Relaxed surfaces of RhPt2P6 (Pbca)

Miller indices refer to the conventional cell with roughly a = 17.1 Å, b = 5.7 Å, c = 5.7 Å. A slab's termination, or an adsorbate's site, needn't be the most stable one. Unless it was free, the lattice is the bulk crystal's, which may come from another functional.

A (001) slab (96 P, 32 Pt and 16 Rh atoms), relaxed in r2SCAN with the first 72 atoms held:
144
Lattice="11.4217 0 0 0 17.1522 0 0 0 24.1773" pbc="T T F"
P 2.151 3.532 5.914
P 7.862 3.532 5.914
P 5.006 5.044 5.914
P 10.717 5.044 5.914
P 4.989 10.729 6.027
P 10.7 10.729 6.027
P 2.134 14.999 6.027
P 7.845 14.999 6.027
P 2.154 9.241 6.639
P 7.865 9.241 6.639
P 5.009 16.487 6.639
P 10.72 16.487 6.639
Pt 0.015 2.935 6.654
Pt 5.726 2.935 6.654
Pt 2.871 5.641 6.654
Pt 8.582 5.641 6.654
Rh 0.026 8.599 6.719
Rh 5.736 8.599 6.719
Rh 2.881 17.13 6.719
Rh 8.592 17.13 6.719
Pt 2.885 11.423 6.776
Pt 8.596 11.423 6.776
Pt 0.03 14.305 6.776
Pt 5.741 14.305 6.776
P 0.763 0.751 7.119
P 6.474 0.751 7.119
P 3.472 2.249 7.102
P 9.183 2.249 7.102
P 0.617 6.327 7.102
P 6.328 6.327 7.102
P 3.619 7.825 7.119
P 9.33 7.825 7.119
P 0.602 12.048 7.174
P 6.313 12.048 7.174
P 3.457 13.68 7.174
P 9.168 13.68 7.174
P 0.654 3.495 8.787
P 6.365 3.495 8.787
P 3.509 5.081 8.787
P 9.22 5.081 8.787
P 0.604 9.204 8.846
P 6.315 9.204 8.846
P 3.46 16.525 8.846
P 9.171 16.525 8.846
P 3.533 10.803 8.913
P 9.244 10.803 8.913
P 0.678 14.925 8.913
P 6.389 14.925 8.913
Rh 2.831 8.611 9.343
Rh 8.542 8.611 9.343
Rh 5.687 17.117 9.343
Rh 11.398 17.117 9.343
Pt 2.876 2.852 9.39
Pt 8.587 2.852 9.39
Pt 0.02 5.724 9.39
Pt 5.731 5.724 9.39
Pt 0.026 11.448 9.467
Pt 5.737 11.448 9.467
Pt 2.881 14.281 9.467
Pt 8.592 14.281 9.467
P 5.095 2.184 9.961
P 10.806 2.184 9.961
P 2.239 6.393 9.961
P 7.95 6.393 9.961
P 2.192 0.63 10.09
P 7.903 0.63 10.09
P 5.047 7.946 10.09
P 10.758 7.946 10.09
P 2.245 12.079 10.071
P 7.956 12.079 10.071
P 5.1 13.65 10.071
P 10.811 13.65 10.071
P 2.245 3.503 11.607
P 7.956 3.503 11.607
P 5.101 5.074 11.607
P 10.811 5.074 11.607
P 2.192 9.206 11.587
P 7.903 9.206 11.587
P 5.048 16.522 11.587
P 10.759 16.522 11.587
P 5.095 10.76 11.717
P 10.806 10.76 11.717
P 2.24 14.968 11.717
P 7.951 14.969 11.717
Pt 0.026 2.872 12.21
Pt 5.737 2.872 12.211
Pt 2.881 5.705 12.211
Pt 8.592 5.705 12.21
Rh 2.832 0.035 12.336
Rh 8.542 0.035 12.336
Rh 5.687 8.541 12.335
Rh 11.397 8.541 12.335
Pt 2.876 11.428 12.287
Pt 8.587 11.428 12.288
Pt 0.021 14.301 12.287
Pt 5.732 14.3 12.287
P 0.604 0.627 12.832
P 6.315 0.628 12.832
P 3.534 2.227 12.763
P 9.245 2.227 12.764
P 0.679 6.349 12.764
P 6.389 6.349 12.764
P 3.46 7.949 12.832
P 9.17 7.949 12.832
P 0.654 12.072 12.89
P 6.365 12.072 12.89
P 3.51 13.656 12.89
P 9.221 13.656 12.89
P 0.602 3.473 14.504
P 6.313 3.473 14.505
P 3.457 5.104 14.505
P 9.168 5.104 14.505
P 0.764 9.328 14.558
P 6.475 9.329 14.557
P 3.474 10.825 14.575
P 9.184 10.825 14.575
P 0.618 14.903 14.574
P 6.329 14.903 14.575
P 3.621 16.4 14.556
P 9.331 16.4 14.557
Pt 2.885 2.847 14.9
Pt 8.596 2.846 14.9
Pt 0.029 5.73 14.9
Pt 5.74 5.73 14.9
Rh 0.026 0.022 14.958
Rh 5.737 0.023 14.958
P 2.156 0.664 15.031
P 7.866 0.664 15.031
P 5.01 7.912 15.033
P 10.72 7.912 15.034
Rh 2.881 8.554 14.959
Rh 8.592 8.554 14.959
Pt 0.016 11.512 15.023
Pt 5.727 11.512 15.023
Pt 2.871 14.217 15.023
Pt 8.582 14.217 15.023
P 4.987 2.151 15.648
P 10.698 2.151 15.647
P 2.132 6.425 15.649
P 7.843 6.425 15.648
P 2.151 12.109 15.762
P 7.862 12.109 15.762
P 5.007 13.62 15.762
P 10.717 13.62 15.762

A (010) slab (48 P, 16 Pt and 8 Rh atoms), relaxed in r2SCAN:
72
Lattice="5.7052 0 0 0 17.1522 0 0 0 24.2" pbc="T T F"
P 2.168 2.122 7.229
P 0.705 5.042 7.229
P 0.685 10.698 7.229
P 2.148 13.618 7.229
Pt 0.055 2.918 7.924
P 2.167 7.9 7.919
Pt 2.798 11.494 7.924
P 0.685 16.476 7.919
Rh 2.803 0.039 7.998
Pt 2.845 5.699 8.007
Rh 0.049 8.616 7.998
Pt 0.008 14.275 8.007
P 4.94 0.765 8.363
P 3.466 3.47 8.363
P 5.121 6.347 8.43
P 3.618 9.341 8.363
P 5.092 12.046 8.363
P 3.436 14.923 8.43
P 2.253 0.645 10.109
P 0.65 3.508 10.07
P 0.6 9.221 10.109
P 2.203 12.084 10.07
P 2.214 6.361 10.164
P 0.638 14.937 10.164
Rh 2.8 8.555 10.611
Rh 0.052 17.131 10.611
Pt 2.896 2.867 10.684
Pt 0.001 5.723 10.693
Pt 5.662 11.443 10.684
Pt 2.852 14.299 10.693
P 5.116 2.188 11.26
P 3.516 5.074 11.3
P 5.021 7.964 11.34
P 3.442 10.765 11.26
P 5.041 13.65 11.3
P 3.537 16.54 11.34
P 2.263 2.188 12.94
P 0.664 5.074 12.9
P 2.168 7.964 12.86
P 0.59 10.765 12.94
P 2.189 13.65 12.9
P 0.685 16.54 12.86
Pt 0.043 2.867 13.516
Pt 2.853 5.723 13.507
Pt 2.809 11.443 13.516
Pt 5.705 14.299 13.507
Rh 5.653 8.555 13.589
Rh 2.905 17.131 13.589
P 5.067 6.361 14.036
P 3.491 14.937 14.036
P 5.105 0.645 14.091
P 3.502 3.508 14.13
P 3.452 9.221 14.091
P 5.056 12.084 14.13
P 2.087 0.765 15.837
P 0.613 3.47 15.837
P 2.269 6.347 15.77
P 0.766 9.341 15.837
P 2.24 12.046 15.837
P 0.584 14.923 15.77
Rh 5.656 0.039 16.202
Pt 5.697 5.699 16.192
Rh 2.902 8.616 16.202
Pt 2.861 14.275 16.192
Pt 2.907 2.918 16.276
P 5.02 7.9 16.281
Pt 5.65 11.494 16.276
P 3.538 16.476 16.281
P 5.02 2.122 16.971
P 3.557 5.042 16.971
P 3.538 10.698 16.971
P 5 13.618 16.971

A (010) slab with H added as an adsorbate (1 H, 96 P, 32 Pt and 16 Rh atoms), relaxed in r2SCAN with the first 72 atoms held:
145
Lattice="11.4105 0 0 0 17.1522 0 0 0 24.2" pbc="T T F"
P 2.168 2.122 5.979
P 7.873 2.122 5.979
P 0.705 5.042 5.979
P 6.41 5.042 5.979
P 0.685 10.698 5.979
P 6.39 10.698 5.979
P 2.148 13.618 5.979
P 7.853 13.618 5.979
Rh 2.803 0.039 6.748
Rh 8.509 0.039 6.748
Pt 0.055 2.918 6.674
Pt 5.76 2.918 6.674
P 2.167 7.9 6.669
P 7.873 7.9 6.669
Rh 0.049 8.616 6.748
Rh 5.754 8.616 6.748
Pt 2.798 11.494 6.674
Pt 8.503 11.494 6.674
P 0.685 16.476 6.669
P 6.39 16.476 6.669
Pt 2.845 5.699 6.757
Pt 8.55 5.699 6.757
Pt 0.008 14.275 6.757
Pt 5.713 14.275 6.757
P 4.94 0.765 7.113
P 10.645 0.765 7.113
P 3.466 3.47 7.113
P 9.171 3.47 7.113
P 3.618 9.341 7.113
P 9.324 9.341 7.113
P 5.092 12.046 7.113
P 10.797 12.046 7.113
P 5.121 6.347 7.18
P 10.827 6.347 7.18
P 3.436 14.923 7.18
P 9.142 14.923 7.18
P 0.65 3.508 8.82
P 6.355 3.508 8.82
P 2.203 12.084 8.82
P 7.908 12.084 8.82
P 2.253 0.645 8.859
P 7.958 0.645 8.859
P 2.214 6.361 8.914
P 7.919 6.361 8.914
P 0.6 9.221 8.859
P 6.305 9.221 8.859
P 0.638 14.937 8.914
P 6.344 14.937 8.914
Pt 2.896 2.867 9.434
Pt 8.601 2.867 9.434
Pt 0.001 5.723 9.443
Pt 5.706 5.723 9.443
Rh 2.8 8.555 9.361
Rh 8.506 8.555 9.361
Pt 5.662 11.443 9.434
Pt 11.367 11.443 9.434
Pt 2.852 14.299 9.443
Pt 8.557 14.299 9.443
Rh 0.052 17.131 9.361
Rh 5.757 17.131 9.361
P 5.116 2.188 10.01
P 10.821 2.188 10.01
P 3.442 10.765 10.01
P 9.147 10.765 10.01
P 3.516 5.074 10.05
P 9.222 5.074 10.05
P 5.021 7.964 10.09
P 10.726 7.964 10.09
P 5.041 13.65 10.05
P 10.747 13.65 10.05
P 3.537 16.54 10.09
P 9.242 16.54 10.09
P 2.172 7.968 11.616
P 7.875 7.968 11.602
P 7.892 13.651 11.649
P 0.683 16.539 11.606
P 6.389 16.539 11.61
P 2.253 2.182 11.674
P 7.969 2.188 11.688
P 0.662 5.073 11.653
P 6.364 5.071 11.651
P 0.59 10.766 11.69
P 6.295 10.768 11.688
P 2.191 13.651 11.652
Pt 0.04 2.866 12.267
Pt 5.748 2.862 12.266
Pt 2.862 5.716 12.275
Pt 8.554 5.723 12.252
Rh 5.662 8.559 12.321
Rh 11.359 8.556 12.339
Pt 2.81 11.443 12.265
Pt 8.514 11.446 12.264
Pt -0.001 14.299 12.257
Pt 5.702 14.3 12.256
Rh 2.899 17.133 12.325
Rh 8.608 17.132 12.337
P 5.103 0.637 12.848
P 10.808 0.644 12.839
P 5.069 6.376 12.775
P 10.764 6.362 12.779
P 3.463 9.222 12.847
P 9.157 9.226 12.837
P 3.489 14.939 12.793
P 9.197 14.936 12.785
P 3.5 3.488 12.856
P 9.207 3.506 12.88
P 5.053 12.085 12.881
P 10.758 12.084 12.879
P 7.968 6.346 14.508
P 2.221 6.39 14.514
P 0.584 14.921 14.522
P 6.286 14.923 14.518
P 2.1 0.741 14.576
P 7.792 0.76 14.584
P 0.601 3.462 14.599
P 6.321 3.468 14.588
P 0.766 9.343 14.585
P 6.458 9.338 14.605
P 2.235 12.048 14.582
P 7.94 12.046 14.586
Rh 11.363 0.039 14.949
Pt 11.386 5.696 14.942
Rh 8.598 8.615 14.944
Pt 8.564 14.273 14.941
Rh 5.657 0.036 14.968
Pt 2.895 2.882 15.029
Pt 8.607 2.911 15.026
Pt 5.722 5.701 14.965
P 10.717 7.902 15.017
Rh 2.905 8.622 14.965
Pt 5.65 11.494 15.028
Pt 11.353 11.493 15.025
Pt 2.859 14.273 14.951
P 9.246 16.472 15.024
P 5.023 7.898 15.114
P 3.548 16.463 15.094
P 3.543 5.038 15.601
P 5.01 2.127 15.731
P 10.714 2.115 15.726
P 9.253 5.039 15.721
P 3.534 10.705 15.724
P 9.238 10.694 15.719
P 5.001 13.616 15.723
P 10.7 13.616 15.721
H 3.293 5.296 16.972

A (010) slab with S added as an adsorbate (96 P, 32 Pt, 16 Rh and 1 S atoms), relaxed in r2SCAN with the first 72 atoms held:
145
Lattice="11.4105 0 0 0 17.1522 0 0 0 24.2" pbc="T T F"
P 2.168 2.122 5.979
P 7.873 2.122 5.979
P 0.705 5.042 5.979
P 6.41 5.042 5.979
P 0.685 10.698 5.979
P 6.39 10.698 5.979
P 2.148 13.618 5.979
P 7.853 13.618 5.979
Rh 2.803 0.039 6.748
Rh 8.509 0.039 6.748
Pt 0.055 2.918 6.674
Pt 5.76 2.918 6.674
P 2.167 7.9 6.669
P 7.873 7.9 6.669
Rh 0.049 8.616 6.748
Rh 5.754 8.616 6.748
Pt 2.798 11.494 6.674
Pt 8.503 11.494 6.674
P 0.685 16.476 6.669
P 6.39 16.476 6.669
Pt 2.845 5.699 6.757
Pt 8.55 5.699 6.757
Pt 0.008 14.275 6.757
Pt 5.713 14.275 6.757
P 4.94 0.765 7.113
P 10.645 0.765 7.113
P 3.466 3.47 7.113
P 9.171 3.47 7.113
P 3.618 9.341 7.113
P 9.324 9.341 7.113
P 5.092 12.046 7.113
P 10.797 12.046 7.113
P 5.121 6.347 7.18
P 10.827 6.347 7.18
P 3.436 14.923 7.18
P 9.142 14.923 7.18
P 0.65 3.508 8.82
P 6.355 3.508 8.82
P 2.203 12.084 8.82
P 7.908 12.084 8.82
P 2.253 0.645 8.859
P 7.958 0.645 8.859
P 2.214 6.361 8.914
P 7.919 6.361 8.914
P 0.6 9.221 8.859
P 6.305 9.221 8.859
P 0.638 14.937 8.914
P 6.344 14.937 8.914
Pt 2.896 2.867 9.434
Pt 8.601 2.867 9.434
Pt 0.001 5.723 9.443
Pt 5.706 5.723 9.443
Rh 2.8 8.555 9.361
Rh 8.506 8.555 9.361
Pt 5.662 11.443 9.434
Pt 11.367 11.443 9.434
Pt 2.852 14.299 9.443
Pt 8.557 14.299 9.443
Rh 0.052 17.131 9.361
Rh 5.757 17.131 9.361
P 5.116 2.188 10.01
P 10.821 2.188 10.01
P 3.442 10.765 10.01
P 9.147 10.765 10.01
P 3.516 5.074 10.05
P 9.222 5.074 10.05
P 5.021 7.964 10.09
P 10.726 7.964 10.09
P 5.041 13.65 10.05
P 10.747 13.65 10.05
P 3.537 16.54 10.09
P 9.242 16.54 10.09
P 0.662 5.076 11.65
P 6.373 5.076 11.647
P 2.169 7.965 11.608
P 7.877 7.966 11.612
P 7.898 13.651 11.65
P 0.687 16.54 11.603
P 6.389 16.537 11.608
P 2.261 2.184 11.694
P 7.97 2.186 11.686
P 0.59 10.769 11.692
P 6.298 10.765 11.69
P 2.189 13.654 11.656
Pt 0.034 2.865 12.272
Pt 5.752 2.866 12.26
Pt 2.855 5.723 12.254
Pt 8.563 5.725 12.261
Rh 5.655 8.554 12.339
Rh 11.361 8.557 12.337
Pt 2.81 11.444 12.266
Pt 8.518 11.444 12.266
Pt 0.001 14.307 12.267
Pt 5.705 14.296 12.256
Rh 2.907 17.13 12.339
Rh 8.604 17.133 12.315
P 5.105 0.642 12.837
P 10.812 0.629 12.833
P 5.068 6.362 12.782
P 10.777 6.368 12.784
P 3.454 9.223 12.838
P 9.163 9.223 12.844
P 3.494 14.937 12.792
P 9.2 14.945 12.784
P 3.51 3.505 12.873
P 9.209 3.511 12.875
P 5.057 12.082 12.88
P 10.763 12.092 12.885
P 2.275 6.348 14.514
P 7.977 6.349 14.526
P 6.296 14.916 14.514
P 2.097 0.748 14.574
P 7.798 0.752 14.57
P 0.672 3.503 14.552
P 6.318 3.469 14.574
P 0.766 9.336 14.592
P 6.476 9.34 14.582
P 2.24 12.045 14.587
P 7.948 12.046 14.587
P 0.591 14.933 14.562
Rh 5.666 0.029 14.945
Pt 0 5.703 14.948
Pt 5.703 5.698 14.937
Rh 2.903 8.612 14.946
Pt 8.573 14.274 14.942
Rh 11.362 0.045 14.965
Pt 2.926 2.909 15.02
Pt 8.587 2.919 15.042
P 5.024 7.899 15.018
Rh 8.61 8.614 14.954
Pt 5.655 11.491 15.025
Pt 11.356 11.488 15.027
Pt 2.866 14.271 14.951
P 3.546 16.47 15.043
P 9.257 16.472 15.027
P 10.727 7.9 15.054
P 10.729 2.131 15.604
P 5.031 2.114 15.718
P 3.567 5.039 15.715
P 9.262 5.038 15.73
P 3.539 10.695 15.716
P 9.242 10.697 15.725
P 5.011 13.614 15.72
P 10.708 13.606 15.724
S 11.36 1.357 17.337

A (010) slab with S added as an adsorbate (96 P, 32 Pt, 16 Rh and 1 S atoms), relaxed in r2SCAN with the first 72 atoms held:
145
Lattice="11.4105 0 0 0 17.1522 0 0 0 24.2" pbc="T T F"
P 2.168 2.122 5.979
P 7.873 2.122 5.979
P 0.705 5.042 5.979
P 6.41 5.042 5.979
P 0.685 10.698 5.979
P 6.39 10.698 5.979
P 2.148 13.618 5.979
P 7.853 13.618 5.979
Rh 2.803 0.039 6.748
Rh 8.509 0.039 6.748
Pt 0.055 2.918 6.674
Pt 5.76 2.918 6.674
P 2.167 7.9 6.669
P 7.873 7.9 6.669
Rh 0.049 8.616 6.748
Rh 5.754 8.616 6.748
Pt 2.798 11.494 6.674
Pt 8.503 11.494 6.674
P 0.685 16.476 6.669
P 6.39 16.476 6.669
Pt 2.845 5.699 6.757
Pt 8.55 5.699 6.757
Pt 0.008 14.275 6.757
Pt 5.713 14.275 6.757
P 4.94 0.765 7.113
P 10.645 0.765 7.113
P 3.466 3.47 7.113
P 9.171 3.47 7.113
P 3.618 9.341 7.113
P 9.324 9.341 7.113
P 5.092 12.046 7.113
P 10.797 12.046 7.113
P 5.121 6.347 7.18
P 10.827 6.347 7.18
P 3.436 14.923 7.18
P 9.142 14.923 7.18
P 0.65 3.508 8.82
P 6.355 3.508 8.82
P 2.203 12.084 8.82
P 7.908 12.084 8.82
P 2.253 0.645 8.859
P 7.958 0.645 8.859
P 2.214 6.361 8.914
P 7.919 6.361 8.914
P 0.6 9.221 8.859
P 6.305 9.221 8.859
P 0.638 14.937 8.914
P 6.344 14.937 8.914
Pt 2.896 2.867 9.434
Pt 8.601 2.867 9.434
Pt 0.001 5.723 9.443
Pt 5.706 5.723 9.443
Rh 2.8 8.555 9.361
Rh 8.506 8.555 9.361
Pt 5.662 11.443 9.434
Pt 11.367 11.443 9.434
Pt 2.852 14.299 9.443
Pt 8.557 14.299 9.443
Rh 0.052 17.131 9.361
Rh 5.757 17.131 9.361
P 5.116 2.188 10.01
P 10.821 2.188 10.01
P 3.442 10.765 10.01
P 9.147 10.765 10.01
P 3.516 5.074 10.05
P 9.222 5.074 10.05
P 5.021 7.964 10.09
P 10.726 7.964 10.09
P 5.041 13.65 10.05
P 10.747 13.65 10.05
P 3.537 16.54 10.09
P 9.242 16.54 10.09
P 6.368 5.075 11.644
P 2.169 7.969 11.611
P 7.872 7.966 11.614
P 2.189 13.653 11.65
P 7.894 13.652 11.649
P 0.686 16.542 11.61
P 6.391 16.542 11.608
P 2.26 2.191 11.68
P 7.971 2.191 11.69
P 0.66 5.076 11.651
P 0.591 10.767 11.691
P 6.295 10.765 11.692
Pt 0.043 2.869 12.265
Pt 5.75 2.868 12.259
Pt 2.861 5.72 12.256
Pt 8.556 5.727 12.26
Rh 5.652 8.556 12.342
Rh 11.36 8.558 12.338
Pt 2.811 11.447 12.266
Pt 8.516 11.446 12.266
Pt 0 14.302 12.257
Pt 5.705 14.302 12.256
Rh 2.907 17.136 12.34
Rh 8.612 17.135 12.336
P 5.107 0.647 12.84
P 10.812 0.648 12.84
P 5.061 6.357 12.779
P 10.766 6.365 12.785
P 3.456 9.228 12.843
P 9.16 9.225 12.844
P 3.491 14.941 12.787
P 9.197 14.94 12.784
P 3.506 3.511 12.86
P 9.21 3.514 12.877
P 5.056 12.088 12.88
P 10.761 12.087 12.881
P 2.232 6.401 14.478
P 7.99 6.363 14.54
P 0.586 14.929 14.518
P 6.289 14.931 14.517
P 2.091 0.763 14.594
P 7.798 0.774 14.579
P 0.615 3.475 14.583
P 6.328 3.474 14.565
P 6.476 9.35 14.586
P 0.767 9.352 14.587
P 2.243 12.056 14.587
P 7.947 12.057 14.588
Pt 5.716 5.714 14.927
Pt 11.403 5.708 14.941
Pt 2.865 14.284 14.944
Pt 8.568 14.284 14.941
Rh 5.664 0.049 14.951
Rh 11.364 0.044 14.951
Pt 2.915 2.919 15.014
Pt 8.621 2.924 15.022
P 10.73 7.912 15.044
Rh 2.905 8.631 14.954
Rh 8.616 8.63 14.958
Pt 5.655 11.505 15.026
Pt 11.359 11.505 15.028
P 3.547 16.484 15.043
P 9.246 16.483 15.023
P 5.031 7.915 15.053
P 3.567 5.079 15.606
P 5.033 2.14 15.726
P 10.731 2.128 15.722
P 9.282 5.044 15.72
P 3.543 10.714 15.723
P 9.245 10.714 15.724
P 5.004 13.628 15.723
P 10.707 13.628 15.722
S 3.52 5.39 17.551

A (010) slab (96 P, 32 Pt and 16 Rh atoms), relaxed in r2SCAN with the first 72 atoms held:
144
Lattice="11.4105 0 0 0 17.1522 0 0 0 24.2" pbc="T T F"
P 2.168 2.122 5.979
P 7.873 2.122 5.979
P 0.705 5.042 5.979
P 6.41 5.042 5.979
P 0.685 10.698 5.979
P 6.39 10.698 5.979
P 2.148 13.618 5.979
P 7.853 13.618 5.979
Rh 2.803 0.039 6.748
Rh 8.509 0.039 6.748
Pt 0.055 2.918 6.674
Pt 5.76 2.918 6.674
P 2.167 7.9 6.669
P 7.873 7.9 6.669
Rh 0.049 8.616 6.748
Rh 5.754 8.616 6.748
Pt 2.798 11.494 6.674
Pt 8.503 11.494 6.674
P 0.685 16.476 6.669
P 6.39 16.476 6.669
Pt 2.845 5.699 6.757
Pt 8.55 5.699 6.757
Pt 0.008 14.275 6.757
Pt 5.713 14.275 6.757
P 4.94 0.765 7.113
P 10.645 0.765 7.113
P 3.466 3.47 7.113
P 9.171 3.47 7.113
P 3.618 9.341 7.113
P 9.324 9.341 7.113
P 5.092 12.046 7.113
P 10.797 12.046 7.113
P 5.121 6.347 7.18
P 10.827 6.347 7.18
P 3.436 14.923 7.18
P 9.142 14.923 7.18
P 0.65 3.508 8.82
P 6.355 3.508 8.82
P 2.203 12.084 8.82
P 7.908 12.084 8.82
P 2.253 0.645 8.859
P 7.958 0.645 8.859
P 2.214 6.361 8.914
P 7.919 6.361 8.914
P 0.6 9.221 8.859
P 6.305 9.221 8.859
P 0.638 14.937 8.914
P 6.344 14.937 8.914
Pt 2.896 2.867 9.434
Pt 8.601 2.867 9.434
Pt 0.001 5.723 9.443
Pt 5.706 5.723 9.443
Rh 2.8 8.555 9.361
Rh 8.506 8.555 9.361
Pt 5.662 11.443 9.434
Pt 11.367 11.443 9.434
Pt 2.852 14.299 9.443
Pt 8.557 14.299 9.443
Rh 0.052 17.131 9.361
Rh 5.757 17.131 9.361
P 5.116 2.188 10.01
P 10.821 2.188 10.01
P 3.442 10.765 10.01
P 9.147 10.765 10.01
P 3.516 5.074 10.05
P 9.222 5.074 10.05
P 5.021 7.964 10.09
P 10.726 7.964 10.09
P 5.041 13.65 10.05
P 10.747 13.65 10.05
P 3.537 16.54 10.09
P 9.242 16.54 10.09
P 0.664 5.074 11.649
P 6.369 5.074 11.649
P 2.168 7.964 11.609
P 7.873 7.964 11.609
P 2.189 13.65 11.65
P 7.894 13.65 11.649
P 0.685 16.54 11.609
P 6.39 16.54 11.609
P 2.263 2.188 11.69
P 7.968 2.189 11.69
P 0.589 10.765 11.69
P 6.295 10.765 11.69
Pt 0.044 2.867 12.265
Pt 5.749 2.867 12.266
Pt 2.853 5.723 12.257
Pt 8.559 5.723 12.257
Rh 5.653 8.556 12.338
Rh 11.359 8.555 12.337
Pt 2.809 11.443 12.266
Pt 8.514 11.443 12.266
Pt -0.001 14.299 12.257
Pt 5.704 14.299 12.257
Rh 2.905 17.132 12.337
Rh 8.609 17.132 12.338
P 5.105 0.646 12.84
P 10.81 0.646 12.839
P 5.067 6.362 12.786
P 10.772 6.362 12.786
P 3.453 9.222 12.84
P 9.159 9.222 12.84
P 3.491 14.938 12.786
P 9.196 14.938 12.786
P 3.503 3.508 12.88
P 9.209 3.509 12.88
P 5.054 12.084 12.88
P 10.76 12.085 12.88
P 2.269 6.347 14.52
P 7.974 6.347 14.52
P 0.584 14.923 14.52
P 6.289 14.923 14.52
P 2.089 0.763 14.585
P 7.794 0.764 14.585
P 0.615 3.47 14.587
P 6.32 3.47 14.588
P 0.764 9.339 14.586
P 6.47 9.34 14.584
P 2.238 12.046 14.588
P 7.943 12.046 14.588
Rh 5.658 0.038 14.95
Rh 11.363 0.038 14.949
Pt 5.697 5.698 14.942
Pt 11.403 5.698 14.942
Rh 2.901 8.614 14.949
Rh 8.606 8.614 14.95
Pt 2.86 14.274 14.942
Pt 8.566 14.274 14.942
Pt 2.909 2.917 15.026
Pt 8.614 2.917 15.026
P 5.019 7.899 15.028
P 10.724 7.898 15.031
Pt 5.649 11.493 15.025
Pt 11.354 11.493 15.026
P 3.54 16.474 15.03
P 9.244 16.475 15.028
P 5.021 2.121 15.72
P 10.726 2.121 15.718
P 3.558 5.041 15.72
P 9.264 5.041 15.72
P 3.537 10.697 15.719
P 9.242 10.697 15.72
P 5 13.617 15.72
P 10.705 13.617 15.72
